Relaxed crystal structures

Nb2IrAl3 (P63/mmc), relaxed in r2SCAN:
{"group": "P6_3/mmc", "cell": {"a": 5.179, "c": 7.982}, "sites": [["Nb", "4f", "1/3", "2/3", 0.0729], ["Ir", "2a", 0, 0, 0], ["Al", "6h", 0.8308, 0.6616, 0.25]]}

NbAl2 (P63/mmc), relaxed in r2SCAN:
{"group": "P6_3/mmc", "cell": {"a": 5.116, "c": 8.328}, "sites": [["Nb", "4f", "1/3", "2/3", 0.0622], ["Al", "2a", 0, 0, 0], ["Al", "6h", 0.8288, 0.6576, 0.25]]}

Al (P63/mmc), relaxed in r2SCAN:
{"group": "P6_3/mmc", "cell": {"a": 4.479, "c": 8.061}, "sites": [["Al", "2c", "1/3", "2/3", 0.25], ["Al", "2b", 0, 0, 0.25], ["Al", "4f", "1/3", "2/3", 0.5815]]}

IrGa3 (P63/mmc), relaxed in r2SCAN:
{"group": "P6_3/mmc", "cell": {"a": 4.323, "c": 7.84}, "sites": [["Ir", "2c", "1/3", "2/3", 0.25], ["Ga", "2b", 0, 0, 0.25], ["Ga", "4f", "1/3", "2/3", 0.5799]]}
